Relaxed structures from a DFT study of Mn on Ir's site in Ir (Fm-3m)

They can include metastable forms and reference structures, such as a clean host or a free molecule. Learned potentials proposed many of the starting structures, and made any amorphous part.

A periodic cell (Ir215Mn, net moment 2.6 μB), relaxed in r2SCAN:
216
Lattice="0 11.5368 11.5368 11.5368 0 11.5368 11.5368 11.5368 0" pbc="T T T"
Mn 0 0 0
Ir 1.917 1.917 0
Ir 3.851 3.851 0
Ir 5.768 5.768 0
Ir 7.685 7.685 0
Ir 9.62 9.62 0
Ir 1.917 0 1.917
Ir 0 1.917 1.917
Ir 3.843 1.923 1.923
Ir 1.923 3.843 1.923
Ir 5.77 3.846 1.924
Ir 3.846 5.77 1.924
Ir 7.691 5.767 1.924
Ir 5.767 7.691 1.924
Ir 9.614 7.694 1.923
Ir 7.694 9.614 1.923
Ir 11.537 9.62 1.917
Ir 9.62 11.537 1.917
Ir 1.923 1.923 3.843
Ir 5.77 1.924 3.846
Ir 3.844 3.844 3.844
Ir 7.691 3.846 3.846
Ir 1.924 5.77 3.846
Ir 5.768 5.768 3.846
Ir 9.613 5.767 3.846
Ir 3.846 7.691 3.846
Ir 7.693 7.693 3.844
Ir 5.767 9.613 3.846
Ir 9.614 9.614 3.843
Ir 11.537 11.537 3.835
Ir 3.851 0 3.851
Ir 0 3.851 3.851
Ir 11.537 7.685 3.851
Ir 7.685 11.537 3.851
Ir 5.768 0 5.768
Ir 3.846 1.924 5.77
Ir 7.691 1.924 5.767
Ir 1.924 3.846 5.77
Ir 5.768 3.846 5.768
Ir 9.613 3.846 5.767
Ir 0 5.768 5.768
Ir 3.846 5.768 5.768
Ir 7.691 5.768 5.768
Ir 11.537 5.768 5.768
Ir 1.924 7.691 5.767
Ir 5.768 7.691 5.768
Ir 9.613 7.691 5.77
Ir 13.461 7.691 5.77
Ir 3.846 9.613 5.767
Ir 7.691 9.613 5.77
Ir 11.537 9.615 5.766
Ir 15.382 9.613 5.77
Ir 5.768 11.537 5.768
Ir 9.615 11.537 5.766
Ir 13.459 11.537 5.766
Ir 7.691 13.461 5.77
Ir 11.537 13.459 5.766
Ir 9.613 15.382 5.77
Ir 7.685 0 7.685
Ir 5.767 1.924 7.691
Ir 9.614 1.923 7.694
Ir 3.846 3.846 7.691
Ir 7.693 3.844 7.693
Ir 11.537 3.851 7.685
Ir 1.924 5.767 7.691
Ir 5.768 5.768 7.691
Ir 9.613 5.77 7.691
Ir 13.461 5.77 7.691
Ir 0 7.685 7.685
Ir 3.844 7.693 7.693
Ir 7.691 7.691 7.691
Ir 11.537 7.692 7.692
Ir 15.383 7.691 7.691
Ir 1.923 9.614 7.694
Ir 5.77 9.613 7.691
Ir 9.614 9.614 7.691
Ir 13.459 9.614 7.691
Ir 17.304 9.613 7.691
Ir 3.851 11.537 7.685
Ir 7.692 11.537 7.692
Ir 11.537 11.537 7.691
Ir 15.381 11.537 7.692
Ir 5.77 13.461 7.691
Ir 9.614 13.459 7.691
Ir 13.459 13.459 7.691
Ir 7.691 15.383 7.691
Ir 11.537 15.381 7.692
Ir 9.613 17.304 7.691
Ir 9.62 0 9.62
Ir 7.694 1.923 9.614
Ir 11.537 1.917 9.62
Ir 5.767 3.846 9.613
Ir 9.614 3.843 9.614
Ir 3.846 5.767 9.613
Ir 7.691 5.77 9.613
Ir 11.537 5.766 9.615
Ir 15.382 5.77 9.613
Ir 1.923 7.694 9.614
Ir 5.77 7.691 9.613
Ir 9.614 7.691 9.614
Ir 13.459 7.691 9.614
Ir 17.304 7.691 9.613
Ir 0 9.62 9.62
Ir 3.843 9.614 9.614
Ir 7.691 9.614 9.614
Ir 11.537 9.614 9.614
Ir 15.383 9.614 9.614
Ir 1.917 11.537 9.62
Ir 5.766 11.537 9.615
Ir 9.614 11.537 9.614
Ir 13.46 11.537 9.614
Ir 17.308 11.537 9.615
Ir 7.691 13.459 9.614
Ir 11.537 13.46 9.614
Ir 15.383 13.459 9.614
Ir 5.77 15.382 9.613
Ir 9.614 15.383 9.614
Ir 13.459 15.383 9.614
Ir 7.691 17.304 9.613
Ir 11.537 17.308 9.615
Ir 9.62 1.917 11.537
Ir 11.537 3.835 11.537
Ir 7.685 3.851 11.537
Ir 5.768 5.768 11.537
Ir 9.615 5.766 11.537
Ir 13.459 5.766 11.537
Ir 3.851 7.685 11.537
Ir 7.692 7.692 11.537
Ir 11.537 7.691 11.537
Ir 15.381 7.692 11.537
Ir 1.917 9.62 11.537
Ir 5.766 9.615 11.537
Ir 9.614 9.614 11.537
Ir 13.46 9.614 11.537
Ir 17.308 9.615 11.537
Ir 3.835 11.537 11.537
Ir 7.691 11.537 11.537
Ir 11.537 11.537 11.537
Ir 15.383 11.537 11.537
Ir 19.239 11.537 11.537
Ir 5.766 13.459 11.537
Ir 9.614 13.46 11.537
Ir 13.46 13.46 11.537
Ir 17.308 13.459 11.537
Ir 7.692 15.381 11.537
Ir 11.537 15.383 11.537
Ir 15.381 15.381 11.537
Ir 9.615 17.308 11.537
Ir 13.459 17.308 11.537
Ir 11.537 19.239 11.537
Ir 7.691 5.77 13.461
Ir 11.537 5.766 13.459
Ir 5.77 7.691 13.461
Ir 9.614 7.691 13.459
Ir 13.459 7.691 13.459
Ir 7.691 9.614 13.459
Ir 11.537 9.614 13.46
Ir 15.383 9.614 13.459
Ir 5.766 11.537 13.459
Ir 9.614 11.537 13.46
Ir 13.46 11.537 13.46
Ir 17.308 11.537 13.459
Ir 7.691 13.459 13.459
Ir 11.537 13.46 13.46
Ir 15.383 13.459 13.459
Ir 19.231 13.46 13.46
Ir 9.614 15.383 13.459
Ir 13.459 15.383 13.459
Ir 17.304 15.382 13.461
Ir 21.151 15.38 13.46
Ir 11.537 17.308 13.459
Ir 15.382 17.304 13.461
Ir 13.46 19.231 13.46
Ir 15.38 21.151 13.46
Ir 9.613 5.77 15.382
Ir 7.691 7.691 15.383
Ir 11.537 7.692 15.381
Ir 5.77 9.613 15.382
Ir 9.614 9.614 15.383
Ir 13.459 9.614 15.383
Ir 7.692 11.537 15.381
Ir 11.537 11.537 15.383
Ir 15.381 11.537 15.381
Ir 9.614 13.459 15.383
Ir 13.459 13.459 15.383
Ir 17.304 13.461 15.382
Ir 21.151 13.46 15.38
Ir 11.537 15.381 15.381
Ir 15.383 15.383 15.383
Ir 19.23 15.381 15.381
Ir 13.461 17.304 15.382
Ir 17.305 17.305 15.383
Ir 15.381 19.23 15.381
Ir 13.46 21.151 15.38
Ir 9.613 7.691 17.304
Ir 7.691 9.613 17.304
Ir 11.537 9.615 17.308
Ir 9.615 11.537 17.308
Ir 13.459 11.537 17.308
Ir 11.537 13.459 17.308
Ir 15.382 13.461 17.304
Ir 13.461 15.382 17.304
Ir 17.305 15.383 17.305
Ir 15.383 17.305 17.305
Ir 19.228 17.305 17.305
Ir 17.305 19.228 17.305
Ir 11.537 11.537 19.239
Ir 13.46 13.46 19.231
Ir 15.381 15.381 19.23
Ir 17.305 17.305 19.228
Ir 19.23 19.23 19.23
Ir 21.151 21.151 19.231
Ir 15.38 13.46 21.151
Ir 13.46 15.38 21.151
Ir 21.151 19.231 21.151
Ir 19.231 21.151 21.151
